Relaxed structures: amorphous SiO2/HfO2 with an oxide layer of 75% In and 25% Nb

Each slab has the added oxide between SiO2 below and HfO2 above. Learned potentials melted, quenched and relaxed it. DFT then relaxed only its middle, for up to 12 steps.

A slab (Hf24In6Nb2O110Si24), relaxed in r2SCAN:
166
Lattice="10.5 0 0 0 10.5 0 0 0 29" pbc="T T F"
O 6.755 5.609 5.38
O 3.919 6.022 5.37
O 9.316 6.219 5.388
O 10.026 8.776 5.386
O 8.464 3.611 5.554
O 1.366 6.71 5.553
O 8.96 0.891 5.769
Si 8.218 5.173 5.953
Si 10.4 7.28 5.954
O 2.693 2.35 6.067
O 5.055 3.831 6.121
Si 5.292 5.45 6.053
O 0.951 0.298 6.234
Si 9.948 10.167 6.237
Si 2.692 6.386 6.404
Si 8.991 2.382 6.473
Si 4.161 2.634 6.739
O 0.071 2.704 6.746
O 4.995 1.237 6.761
Si 1.38 1.749 6.832
O 3.12 7.67 7.299
O 5.401 6.365 7.42
O 5.299 9.043 7.373
O 2.547 5.173 7.498
O 8.339 5.241 7.572
O 10.437 7.407 7.585
O 9.418 9.768 7.735
O 8.08 2.36 7.827
Si 5.199 0.071 7.888
Si 4.609 7.704 7.956
O 3.86 3.095 8.261
O 1.715 1.569 8.396
O 6.625 0.3 8.595
Si 9.597 8.398 8.585
Si 3.162 4.442 8.825
O 3.906 0.121 8.866
O 8.208 7.57 8.854
Si 7.263 1.744 9.045
Si 8.342 5.941 9.013
Si 2.628 0.844 9.547
O 4.494 5.011 9.53
O 6.969 5.439 9.609
O 4.635 7.559 9.596
O 6.261 2.911 9.672
O 2.062 4.453 9.983
O 10.211 8.722 10
O 8.324 1.361 10.126
Si 5.892 4.421 10.13
O 9.433 5.501 10.154
O 1.8 10.198 10.287
O 3.142 1.857 10.705
Si 4.734 6.721 11.041
Si 0.47 9.678 11.06
O 9.892 3.174 11.338
O 10.111 0.487 11.48
Si 9.12 1.751 11.451
Si 2.265 5.018 11.517
O 3.208 6.347 11.513
Si 9.782 4.788 11.609
O 5.603 5.184 11.576
O 5.728 7.6 11.96
O 0.775 5.296 12.056
Si 3.625 2.358 12.158
O 5.245 2.45 12.183
O 0.829 8.724 12.283
O 2.995 3.847 12.393
O 7.962 1.925 12.562
O 8.777 5.087 12.87
Si 6.484 2.064 13.242
In 6.868 6.045 13.283
O 3.086 1.399 13.356
In 6.057 9.181 13.379
O 7.767 7.938 13.627
O 3.947 8.702 13.648
O 0.475 0.642 13.758
O 6.103 0.629 13.795
In 1.969 9.375 13.789
O 6.543 3.294 14.302
O 4.978 5.917 14.38
O 9.463 2.708 14.877
Si 2.916 1.454 15.003
In 9.332 7.973 15.013
Nb 10.088 0.998 15.222
In 4.83 4.106 15.235
O 8.566 10.108 15.311
Hf 9.277 4.633 15.364
O 7.627 5.802 15.359
O 10.457 6.197 15.389
In 4.33 7.662 15.364
O 0.522 9.162 15.364
O 1.553 2.213 15.503
O 2.786 10.393 15.468
O 4.1 2.291 15.681
O 6.018 9.193 15.651
O 2.606 7.646 16.498
Nb 7.281 9.955 16.754
O 8.29 1.273 17.023
O 2.893 4.5 17.03
O 8.075 7.987 17.003
O 0.251 0.715 17.093
O 0.274 4.281 17.09
O 5.344 7.185 17.119
O 8.232 4.229 17.171
O 5.689 4.303 17.196
Hf 1.656 9.546 17.193
Hf 7.032 6.098 17.345
O 5.876 0.813 17.373
Hf 1.519 6.111 17.397
Hf 1.81 2.735 17.529
O 0.377 7.853 17.594
O 2.64 0.883 17.706
Hf 6.95 2.614 17.736
O 3.162 9.287 18.596
O 8.28 9.801 18.626
Hf 4.256 4.502 18.747
Hf 4.336 0.73 18.78
Hf 9.561 0.911 18.775
Hf 9.581 4.361 18.808
O 3.114 6.223 18.85
O 8.472 6.177 18.804
Hf 4.437 7.806 18.828
Hf 9.38 8.063 18.803
O 3.238 2.801 18.976
O 0.444 2.604 19.133
O 8.371 2.632 19.166
O 0.515 5.842 19.205
O 0.325 9.723 19.232
O 5.667 2.564 19.258
O 5.773 6.013 19.256
O 5.585 9.521 19.263
O 4.518 0.829 20.891
O 9.769 0.834 20.889
O 4.522 4.33 20.892
O 9.772 4.335 20.89
O 4.524 7.835 20.894
O 9.775 7.828 20.892
O 1.793 0.829 21.085
O 7.043 0.831 21.088
O 1.797 4.33 21.087
O 7.047 4.331 21.086
O 1.802 7.829 21.085
O 7.049 7.828 21.087
Hf 0.679 2.58 21.372
Hf 5.929 2.581 21.375
Hf 0.681 6.081 21.376
Hf 5.933 6.079 21.376
Hf 0.682 9.578 21.372
Hf 5.93 9.579 21.376
Hf 3.264 0.828 22.474
Hf 8.514 0.83 22.473
Hf 3.265 4.327 22.475
Hf 8.516 4.33 22.475
Hf 3.268 7.829 22.477
Hf 8.518 7.829 22.476
O 4.556 2.579 22.844
O 9.806 2.582 22.841
O 4.559 6.077 22.845
O 9.81 6.08 22.847
O 4.559 9.581 22.849
O 9.808 9.582 22.84
O 2.115 2.577 22.901
O 7.366 2.582 22.902
O 2.118 6.08 22.905
O 7.369 6.079 22.904
O 2.117 9.578 22.901
O 7.368 9.578 22.902

A slab (Hf24In6Nb2O110Si24), relaxed in r2SCAN:
166
Lattice="10.5 0 0 0 10.5 0 0 0 29" pbc="T T F"
O 9.346 1.275 5.236
O 10.116 6.56 5.221
O 10.09 9.16 5.152
O 9.196 4.045 5.367
O 2.081 8.043 5.461
Si 0.441 7.893 5.733
O 7.469 5.895 5.902
Si 9.2 10.285 5.928
Si 9.087 5.543 6.013
O 7.614 9.796 6.024
O 4.703 9.292 6.051
O 5.853 1.203 6.218
Si 9.341 2.633 6.157
O 4.55 5.86 6.208
Si 3.198 8.731 6.533
Si 6.062 10.117 6.563
O 5.995 3.833 6.679
Si 6.083 5.442 6.675
O 8.076 2.392 7.136
O 0.166 2.857 7.059
O 2.293 9.936 7.128
Si 6.465 2.39 7.161
O 10.027 10.475 7.333
Si 3.392 6.002 7.409
O 0.282 7.858 7.375
O 1.754 5.787 7.476
O 9.614 5.577 7.589
O 3.493 7.612 7.686
Si 1.002 10.329 8.027
O 6.267 6.156 8.118
Si 0.398 6.431 8.185
O 6.15 9.936 8.18
O 3.85 4.76 8.379
O 1.461 1.271 8.608
Si 0.568 2.601 8.601
O 6.029 2.026 8.679
O 1.49 3.791 9.161
Si 5.676 0.598 9.323
O 0.951 9.45 9.444
O 4.062 0.46 9.524
O 9.84 2.418 9.647
Si 2.955 4.257 9.687
Si 6.601 5.607 9.676
O 0.265 6.468 9.754
O 8.192 5.764 9.996
O 6.14 4.102 10.114
O 3.567 2.914 10.398
O 5.819 6.637 10.631
Si 3.331 1.358 10.691
O 2.86 5.471 10.709
O 6.289 1.149 10.77
Si 9.606 5.895 10.774
O 1.786 0.945 10.973
Si 1.306 9.896 10.956
Si 6.431 2.817 11.155
Si 9.543 2.945 11.157
O 10.126 4.447 11.313
O 7.993 2.988 11.427
O 5.026 8.956 11.406
O 2.478 9.049 11.742
O 9.671 6.945 11.949
Si 5.558 7.505 11.943
O 10.497 9.867 11.938
O 3.967 0.813 12.08
O 10.081 1.965 12.324
Si 3.927 9.713 12.336
In 2.466 6.3 12.459
O 5.683 3.081 12.552
O 6.789 7.769 12.929
O 4.404 6.883 12.951
In 8.755 8.306 13.004
Si 10.201 0.553 13.072
O 8.874 10.333 13.71
O 1.169 6.226 13.897
O 4.166 9.562 13.889
O 0.877 0.762 14.148
In 5.706 2.301 14.405
O 3.705 2.005 14.74
In 4.83 7.974 14.941
O 8.596 8.072 15.028
O 7.167 1.119 15.196
Nb 2.233 1.238 15.442
O 5.833 6.241 15.592
Nb 7.998 10.04 15.685
O 3.323 4.738 15.907
In 1.423 6.1 15.891
O 5.915 3.748 15.972
O 3.033 7.585 16.015
Si 4.899 5.019 16.144
In 8.082 6.403 16.075
O 6.379 9.036 16.076
O 9.85 5.21 16.208
O 2.777 10.217 16.163
O 9.727 10.01 16.409
O 1.741 2.372 16.883
O 0.901 7.477 17.565
Hf 2.969 8.76 17.657
O 8.123 2.664 17.808
O 4.792 5.062 17.831
O 7.875 5.174 17.849
O 8.164 7.804 17.825
O 7.742 10.46 17.761
Hf 9.71 3.978 17.919
O 1.22 4.836 17.916
O 4.779 7.68 17.888
O 4.654 2.505 17.962
Hf 2.953 3.664 18.047
O 4.594 10.152 18.011
Hf 10.015 8.927 18.126
O 1.266 9.937 18.182
Hf 6.383 3.596 18.257
Hf 6.298 8.987 18.254
O 10.161 2.218 19.068
Hf 8.193 1.17 19.312
Hf 4.582 1.034 19.44
Hf 1.149 6.324 19.383
Hf 4.639 6.405 19.449
O 2.8 7.474 19.4
Hf 1.196 0.93 19.481
O 2.701 2.26 19.458
Hf 8.117 6.452 19.483
O 6.452 2.197 19.69
O 9.761 4.928 19.721
O 9.934 7.469 19.68
O 2.979 4.949 19.798
O 6.412 7.511 19.752
O 9.765 10.229 19.795
O 6.351 4.94 19.881
O 6.392 10.221 19.907
O 2.953 10.298 19.997
O 1.129 0.865 21.538
O 4.64 0.86 21.543
O 8.14 0.865 21.54
O 1.124 6.113 21.536
O 4.639 6.11 21.537
O 8.128 6.115 21.538
O 1.129 3.589 21.729
O 4.632 3.584 21.727
O 8.13 3.588 21.731
O 1.134 8.84 21.725
O 4.637 8.837 21.73
O 8.135 8.838 21.736
Hf 2.881 4.703 22.017
Hf 6.381 4.707 22.021
Hf 9.878 4.708 22.02
Hf 2.885 9.956 22.022
Hf 6.388 9.955 22.025
Hf 9.885 9.96 22.022
Hf 1.13 2.123 23.121
Hf 4.633 2.122 23.122
Hf 8.132 2.122 23.122
Hf 1.131 7.373 23.116
Hf 4.634 7.369 23.119
Hf 8.134 7.37 23.123
O 2.882 0.831 23.489
O 6.389 0.832 23.494
O 9.885 0.831 23.496
O 2.881 3.272 23.547
O 9.88 3.274 23.549
O 2.881 6.08 23.481
O 6.383 6.08 23.495
O 9.879 6.081 23.491
O 2.882 8.52 23.547
O 9.888 8.523 23.549
O 6.378 3.273 23.551
O 6.382 8.522 23.552

A slab (Hf24In6Nb2O110Si24), relaxed in r2SCAN:
166
Lattice="10.5 0 0 0 10.5 0 0 0 29" pbc="T T F"
O 8.869 8.301 5.197
O 10.175 5.834 5.318
O 6.502 7.397 5.444
O 6.655 10.052 5.447
O 0.759 0.532 5.455
O 0.396 3.266 5.5
O 6.299 2.237 5.584
O 8.28 4 5.599
O 0.887 8.255 5.759
Si 7.415 8.677 5.842
Si 10.03 7.358 5.885
Si 9.808 4.388 5.993
O 5.803 4.938 5.996
Si 6.811 3.659 6.19
Si 0.844 1.93 6.305
Si 6.358 0.833 6.428
Si 0.954 9.727 6.44
Si 6.037 6.415 6.64
O 2.39 1.992 6.868
O 4.859 0.7 7.144
O 2.43 9.941 7.108
O 7.738 0.859 7.327
O 4.779 7.23 7.281
O 9.678 7.114 7.448
O 10.222 1.77 7.505
O 7.6 8.695 7.484
O 10.159 9.803 7.462
Si 3.263 0.778 7.579
O 9.866 4.404 7.608
O 6.827 3.411 7.787
O 7.197 6.24 7.798
Si 9.21 0.554 7.974
Si 8.287 7.394 8.216
O 2.878 5.903 8.349
O 4.265 3.652 8.606
Si 3.914 7.117 8.625
Si 5.81 3.288 9.036
O 1.511 3.731 9.013
Si 10.441 4.213 9.099
Si 2.935 4.45 9.072
O 3.368 0.922 9.208
O 3.205 8.405 9.247
O 9.116 0.619 9.587
O 5.797 1.804 9.65
O 8.635 7.526 9.749
O 4.966 6.601 9.789
O 10.467 5.629 9.886
O 0.71 8.235 9.861
O 9.547 3.192 9.971
O 6.122 4.322 10.262
Si 10.118 7.152 10.298
Si 4.532 1.039 10.357
Si 2.193 8.424 10.563
Si 9.536 1.739 10.713
O 3.408 4.676 10.651
Si 4.956 5.324 10.755
O 5.143 10.113 10.831
O 0.448 1.514 11.41
O 2.308 9.761 11.417
O 2.448 7.141 11.483
O 4.093 1.957 11.643
O 6.852 8.148 11.743
O 8.393 1.674 11.885
O 9.951 7.256 11.892
Si 5.869 9.375 12.067
O 4.968 5.572 12.349
In 2.636 5.517 12.591
In 1.144 0.259 12.774
O 6.694 10.488 12.927
In 6.453 6.757 13.127
O 4.76 8.696 13.082
Si 8.027 0.833 13.208
Si 3.65 2.3 13.187
O 2.467 3.426 13.229
O 0.558 5.232 13.229
Si 9.891 6.345 13.186
O 8.379 5.752 13.477
O 3.052 0.9 13.776
O 9.317 0.051 13.877
O 4.817 2.817 14.206
O 1.422 9.51 14.413
O 7.64 1.812 14.496
O 9.967 7.338 14.463
Hf 3.655 9.496 14.509
O 2.824 5.625 14.704
O 0.167 2.463 14.778
Hf 1.281 4.155 14.97
O 6.307 6.138 15.088
In 4.586 4.792 15.494
Hf 10.226 9.128 15.451
O 5.308 10.103 15.502
Hf 8.327 6.31 15.566
Nb 9.225 1.759 15.72
O 3.456 8.054 15.727
In 5.738 1.645 15.786
O 10.086 5.135 15.863
O 8.188 8.274 15.918
O 2.661 3.553 16.311
O 6.037 3.617 16.463
O 10.074 0.361 16.608
O 8.937 3.124 16.856
O 0.619 8.223 16.891
In 6.603 9.177 16.972
O 7.368 0.708 17.073
Hf 2.297 7.253 17.074
O 4.375 1.125 17.476
O 4.055 5.669 17.505
O 7.995 5.718 17.541
O 1.302 5.531 17.702
Hf 9.988 4.686 17.929
Hf 2.738 4.15 18.297
Hf 6.616 4.079 18.309
O 6.011 7.706 18.326
O 0.617 3.11 18.451
O 3.102 8.047 18.628
O 8.116 9.01 18.796
O 4.891 3.279 18.913
O 7.748 2.73 19.011
Hf 7.917 0.708 19.058
Nb 4.325 1.431 19.247
Hf 4.419 6.793 19.275
Hf 7.869 7.083 19.275
Hf 1.075 1.399 19.397
O 2.718 2.614 19.601
O 9.454 5.709 19.598
O 2.731 0.236 19.678
O 6.023 0.417 19.723
O 9.812 0.509 19.736
O 6.306 5.625 19.72
O 2.974 5.438 19.823
O 0.958 1.56 21.414
O 4.461 1.555 21.413
O 7.966 1.559 21.418
O 0.962 6.81 21.426
O 4.464 6.805 21.423
O 7.969 6.808 21.422
O 0.965 4.283 21.622
O 4.461 4.279 21.611
O 7.966 4.282 21.617
O 0.966 9.53 21.614
O 4.466 9.528 21.608
O 7.97 9.53 21.611
Hf 2.716 0.145 21.893
Hf 6.217 0.146 21.897
Hf 9.717 0.149 21.9
Hf 2.714 5.397 21.909
Hf 6.214 5.396 21.903
Hf 9.716 5.399 21.91
Hf 0.963 2.807 23.004
Hf 4.462 2.808 22.999
Hf 7.964 2.81 23.004
Hf 0.966 8.064 23.009
Hf 4.467 8.062 23.003
Hf 7.968 8.062 23.004
O 2.711 1.514 23.365
O 6.213 1.515 23.37
O 9.714 1.517 23.374
O 2.715 3.956 23.436
O 6.21 3.956 23.427
O 9.713 3.958 23.436
O 2.716 6.769 23.38
O 6.219 6.766 23.374
O 9.715 6.769 23.384
O 2.719 9.211 23.427
O 6.217 9.208 23.425
O 9.717 9.213 23.431

A slab (Hf24In6Nb2O110Si24), relaxed in r2SCAN:
166
Lattice="10.5 0 0 0 10.5 0 0 0 29" pbc="T T F"
O 4.819 0.511 5.158
O 2.461 5.691 5.322
O 5.513 8.206 5.31
O 1.726 8.403 5.425
O 7.354 10.024 5.426
O 10.147 10.12 5.398
O 2.208 0.648 5.486
O 3.628 3.132 5.512
O 5.112 5.533 5.499
O 7.657 6.452 5.463
O 10.402 6.494 5.692
Si 3.611 1.467 5.835
Si 5.764 9.775 5.753
Si 3.704 4.766 5.925
Si 6.106 6.777 5.902
Si 1.202 9.896 5.905
Si 1.471 6.856 5.96
Si 8.765 9.824 6.243
Si 8.962 6.721 6.434
O 8.879 8.307 6.839
O 8.666 0.412 7.432
O 3.866 1.414 7.435
O 5.441 9.821 7.36
O 3.632 4.993 7.545
O 6.324 6.992 7.507
O 1.096 9.805 7.509
O 8.414 3.063 7.58
O 1.766 6.825 7.569
O 8.94 5.704 7.714
Si 7.987 1.631 8.229
Si 5.03 0.634 8.252
O 6.371 1.542 8.302
Si 3.048 6.274 8.39
Si 8.961 4.293 8.51
O 4.09 7.516 8.588
O 0.04 3.918 8.871
Si 5.623 6.957 8.936
Si 1.031 9.703 9.155
O 5.588 5.419 9.509
O 8.816 1.809 9.636
O 2.373 5.38 9.639
O 0.136 8.441 9.68
O 4.554 0.403 9.759
O 0.575 0.651 9.778
O 8.104 4.583 9.832
O 2.485 9.421 9.806
Si 0.969 4.623 10.048
O 6.462 7.78 10.038
Si 10.291 1.923 10.4
Si 6.634 4.649 10.503
O 0.164 5.863 10.729
O 0.913 3.145 10.83
Si 3.552 10.136 10.782
O 6.23 3.233 11.043
Si 10.378 7.465 10.987
O 8.778 7.513 11.239
Si 7.222 7.335 11.414
O 4.448 9.101 11.646
O 6.841 5.744 11.763
O 2.807 0.585 11.875
O 9.563 1.805 11.871
O 6.523 0.205 12.144
O 0.649 8.026 12.265
In 7.102 2.069 12.477
Si 5.697 9.449 12.646
O 6.668 8.139 12.677
Si 2.329 0.541 13.441
Si 10.105 1.883 13.414
O 0.705 0.722 13.526
O 0.355 3.27 13.735
O 6.086 3.188 13.891
In 6.038 5.245 13.93
O 4.367 6.297 13.915
O 8.604 1.874 14.065
O 2.466 9.528 14.079
In 1.039 7.937 14.225
O 5.153 9.645 14.164
O 3.165 1.538 14.342
O 0.375 5.823 14.38
Si 0.854 4.307 14.842
O 7.851 5.889 14.762
In 4.622 2.52 15.298
O 2.347 4.192 15.336
Nb 3.939 9.017 15.475
O 2.501 7.646 15.683
In 3.58 5.821 15.752
Nb 9.333 6.062 15.761
O 10.078 7.772 15.911
O 6.039 1.126 16.12
In 8.032 1.627 16.066
O 10.242 4.254 16.092
O 9.839 0.722 16.206
O 5.123 4.351 16.156
O 5.058 7.728 16.256
O 3.853 10.126 16.921
O 9.002 5.975 17.651
O 3.911 2.479 17.809
O 8.973 2.594 17.834
O 3.813 5.929 17.905
O 1.011 5.958 18.034
O 9.063 9.385 18.014
O 1.119 9.47 18.006
Hf 10.298 0.653 18.085
Hf 5.246 0.816 18.112
O 1.071 2.441 18.059
O 6.41 2.563 18.137
O 6.384 5.934 18.111
O 6.212 9.436 18.149
Hf 10.357 7.815 18.248
Hf 10.4 4.118 18.263
Hf 5.116 4.199 18.276
Hf 5.246 7.593 18.276
Hf 2.543 2.414 19.443
O 3.627 7.904 19.427
O 3.682 0.593 19.48
Hf 2.448 5.958 19.47
Hf 7.736 9.476 19.532
O 8.907 0.758 19.635
Hf 7.789 2.499 19.574
Hf 7.776 5.943 19.576
Hf 2.399 9.537 19.567
O 3.637 4.197 19.702
O 8.979 4.278 19.716
O 8.95 7.61 19.711
O 1.16 4.218 19.936
O 1.169 0.723 19.992
O 6.403 0.753 19.952
O 6.411 4.242 20.023
O 1.13 7.728 19.955
O 6.429 7.687 20.014
O 2.307 2.469 21.638
O 2.302 5.967 21.637
O 2.308 9.482 21.639
O 7.559 2.469 21.656
O 7.554 5.972 21.655
O 7.563 9.479 21.656
O 5.033 2.471 21.848
O 10.277 2.469 21.842
O 5.029 5.973 21.842
O 10.274 5.968 21.838
O 5.034 9.474 21.847
O 10.28 9.471 21.844
Hf 0.894 0.721 22.124
Hf 6.148 0.722 22.141
Hf 0.89 4.219 22.122
Hf 6.144 4.221 22.138
Hf 0.889 7.72 22.12
Hf 6.144 7.722 22.139
Hf 3.554 2.47 23.229
Hf 8.811 2.466 23.238
Hf 3.552 5.97 23.226
Hf 8.808 5.967 23.238
Hf 3.556 9.474 23.227
Hf 8.813 9.469 23.239
O 2.263 0.726 23.599
O 7.517 0.721 23.617
O 2.259 4.222 23.595
O 7.513 4.22 23.612
O 2.26 7.723 23.589
O 7.514 7.721 23.612
O 4.703 0.721 23.661
O 9.96 0.718 23.659
O 4.699 4.224 23.656
O 9.956 4.218 23.656
O 4.699 7.721 23.657
O 9.956 7.715 23.654

A slab (Hf24In6Nb2O110Si24), relaxed in r2SCAN:
166
Lattice="10.5 0 0 0 10.5 0 0 0 29" pbc="T T F"
O 3.032 5.545 5.133
O 3.666 2.724 5.21
O 1.016 7.548 5.167
O 8.821 7.913 5.434
O 10.329 9.98 5.358
O 4.324 0.111 5.594
O 6.169 8.656 5.558
O 1.853 0.997 5.741
O 6.963 6.157 5.798
Si 2.386 6.914 5.815
O 3.54 8.05 5.795
Si 10.304 8.427 5.836
O 9.912 2.078 5.854
Si 3.625 4.202 5.899
Si 3.38 1.358 6.061
Si 7.364 7.682 6.101
Si 4.714 9.126 6.139
Si 0.332 0.782 6.176
O 7.902 3.769 6.286
O 5.187 4.408 6.267
O 10.488 4.592 6.578
Si 6.7 4.818 6.644
Si 9.413 3.357 6.722
O 2.556 3.998 7.123
O 1.871 6.428 7.299
Si 1.29 4.928 7.534
O 10.494 8.426 7.466
O 3.558 1.579 7.668
O 7.48 7.823 7.701
O 4.841 9.188 7.74
O 0.295 0.471 7.78
O 9.469 2.91 8.282
O 6.757 5.049 8.255
Si 10.331 9.633 8.556
O 4.723 3.605 8.882
Si 4.245 2.066 9.041
O 0.901 4.446 9.042
O 8.774 9.744 8.976
Si 7.739 8.507 9.13
O 5.445 0.95 9.196
Si 5.13 9.853 9.187
Si 5.656 4.794 9.408
Si 10.45 3.218 9.551
O 4.694 6.067 9.729
O 6.402 9.079 9.796
O 0.672 9.203 9.844
O 0.523 1.773 10.149
O 8.333 7.389 10.138
O 3.877 9.586 10.174
O 3.278 2.055 10.297
O 2.204 7.051 10.271
O 6.547 4.381 10.709
Si 3.59 6.423 10.885
Si 1.189 8.139 10.928
O 9.976 3.6 11.114
Si 0.096 2.151 11.705
Si 8.813 7.335 11.678
O 10.443 7.423 11.703
Si 3.689 9.122 11.729
O 3.218 5.155 11.778
O 4.242 7.606 11.849
O 2.071 9.005 11.986
Si 7.034 4.891 12.145
O 8.475 5.747 12.142
In 3.345 1.509 12.18
O 9.361 1.331 12.406
O 1.32 1.748 12.744
O 8.1 8.356 12.658
O 4.252 10.25 12.727
O 5.961 5.766 12.905
O 7.461 3.584 13.056
In 4.196 4.939 13.515
O 3.641 2.865 13.701
O 0.55 3.855 13.772
In 9.454 5.003 13.992
Nb 9.727 0.583 14.135
O 0.507 9.791 14.184
Si 6.999 3.033 14.542
O 6.358 1.587 14.629
In 7.39 8.337 14.581
Hf 1.88 2.831 14.788
O 8.321 10.238 14.828
O 8.488 6.525 14.975
O 5.896 4.097 15.077
O 2.73 0.738 15.24
O 2.817 4.808 15.184
O 5.449 8.969 15.278
O 10.487 1.739 15.449
O 8.387 3.29 15.362
O 4.891 6.394 15.534
In 4.793 0.728 15.586
Hf 1.654 9.591 15.81
O 0.507 7.807 15.936
O 0.044 5.233 15.954
O 3.04 8.073 16.09
Si 4.683 7.862 16.191
Hf 1.805 6.224 16.373
Nb 4.763 4.613 16.521
O 4.079 2.856 16.745
O 7.787 8.215 16.745
Hf 9.378 6.863 16.815
Hf 9.786 3.356 16.856
O 1.3 3.213 16.981
O 4.8 10.442 17.497
O 1.214 10.201 17.592
O 8.724 4.979 17.65
O 3.257 5.48 17.666
O 5.102 7.688 17.783
O 5.675 4.858 18.046
O 0.76 6.526 18.077
In 2.76 3.279 18.413
O 9.202 2.305 18.525
Hf 6.935 8.229 18.58
O 8.814 7.358 18.867
O 6.213 1.727 19.174
O 2.954 1.474 19.339
Hf 4.791 0.372 19.35
Hf 4.469 6.007 19.441
Hf 8.29 5.509 19.528
Hf 1.578 10.438 19.48
O 6.486 6.665 19.74
O 2.83 7.033 19.84
Hf 7.886 2.08 19.919
O 6.517 9.641 19.92
O 3.44 4.338 20.045
Hf 0.911 6.921 19.972
O 3.224 9.57 20.035
O 7.14 3.93 20.102
O 10.198 5.045 20.109
O 0.178 9.047 20.051
O 1.451 0.393 21.689
O 4.958 0.395 21.684
O 8.461 0.389 21.693
O 1.448 5.64 21.69
O 4.957 5.64 21.686
O 8.453 5.639 21.689
O 1.452 3.116 21.878
O 4.955 3.118 21.879
O 8.452 3.111 21.879
O 1.456 8.368 21.881
O 4.96 8.37 21.869
O 8.462 8.365 21.881
Hf 3.202 4.236 22.171
Hf 6.706 4.236 22.173
Hf 10.201 4.235 22.171
Hf 3.209 9.487 22.168
Hf 6.712 9.488 22.168
Hf 10.209 9.488 22.179
Hf 1.454 1.651 23.27
Hf 4.956 1.653 23.268
Hf 8.454 1.651 23.274
Hf 1.453 6.902 23.27
Hf 4.956 6.905 23.263
Hf 8.455 6.9 23.271
O 3.21 0.363 23.635
O 6.706 0.364 23.637
O 3.204 5.615 23.636
O 6.706 5.614 23.642
O 10.203 5.611 23.642
O 10.209 0.362 23.65
O 3.203 2.804 23.698
O 6.704 2.805 23.703
O 10.202 2.803 23.699
O 3.209 8.054 23.692
O 6.704 8.055 23.693
O 10.206 8.053 23.706
